Relaxed structures: Hg0.1875Cd0.8125S/MgSe on InP(001)

Each layer is strained to the substrate's lattice, and an alloy is one quasirandom cell.

A superlattice of the two layers (Cd20Hg4Mg24S24Se24), relaxed in r2SCAN:
96
Lattice="8.3226 0 0 0 8.3226 0 0 0 35.5434" pbc="T T T"
Hg 0 0 0.693
Cd 4.161 0 0.694
Cd 0 4.161 0.716
Cd 4.161 4.161 0.7
S 2.096 0 2.183
S 6.226 0 2.183
S 2.085 4.161 2.174
S 6.238 4.161 2.174
Cd 2.089 2.083 3.641
Cd 6.233 2.083 3.641
Cd 2.089 6.239 3.641
Cd 6.233 6.239 3.641
S 0 2.081 5.089
S 4.161 2.081 5.116
S 0 6.242 5.089
S 4.161 6.241 5.116
Hg 0 0 6.588
Cd 4.161 0 6.576
Hg 0 4.161 6.589
Cd 4.161 4.161 6.577
S 2.097 0 8.066
S 6.225 0 8.066
S 2.098 4.161 8.065
S 6.225 4.161 8.065
Cd 2.083 2.08 9.527
Cd 6.239 2.08 9.527
Cd 2.083 6.242 9.527
Cd 6.239 6.242 9.527
S 0 2.097 10.984
S 4.161 2.081 10.999
S 0 6.226 10.984
S 4.161 6.241 10.999
Hg 0 0 12.465
Cd 4.161 0 12.459
Cd 0 4.161 12.472
Cd 4.161 4.161 12.465
S 2.097 0 13.948
S 6.226 0 13.948
S 2.082 4.161 13.934
S 6.241 4.161 13.934
Cd 2.081 2.085 15.407
Cd 6.242 2.085 15.407
Cd 2.081 6.238 15.407
Cd 6.242 6.238 15.407
S 0 2.082 16.882
S 4.161 2.083 16.885
S 0 6.241 16.882
S 4.161 6.24 16.885
Mg 0 0 18.195
Mg 4.161 0 18.195
Mg 0 4.161 18.197
Mg 4.161 4.161 18.199
Se 2.08 0 19.683
Se 6.243 0 19.683
Se 2.08 4.161 19.685
Se 6.243 4.161 19.685
Mg 2.08 2.08 21.176
Mg 6.242 2.08 21.176
Mg 2.08 6.243 21.176
Mg 6.242 6.243 21.176
Se 0 2.08 22.674
Se 4.161 2.081 22.674
Se 0 6.242 22.674
Se 4.161 6.242 22.674
Mg 0 0 24.17
Mg 4.161 0 24.169
Mg 0 4.161 24.169
Mg 4.161 4.161 24.169
Se 2.081 0 25.666
Se 6.242 0 25.666
Se 2.081 4.161 25.666
Se 6.242 4.161 25.666
Mg 2.08 2.081 27.16
Mg 6.242 2.081 27.16
Mg 2.08 6.242 27.16
Mg 6.242 6.242 27.16
Se 0 2.08 28.657
Se 4.161 2.08 28.656
Se 0 6.242 28.657
Se 4.161 6.243 28.656
Mg 4.161 4.161 30.148
Mg 0 0 30.151
Mg 4.161 0 30.15
Mg 0 4.161 30.15
Se 2.081 0 31.646
Se 6.242 0 31.646
Se 2.082 4.161 31.645
Se 6.241 4.161 31.645
Mg 2.086 2.081 33.138
Mg 6.237 2.081 33.138
Mg 2.086 6.242 33.138
Mg 6.237 6.242 33.138
Se 0 2.104 34.608
Se 4.161 2.081 34.621
Se 0 6.219 34.608
Se 4.161 6.241 34.621
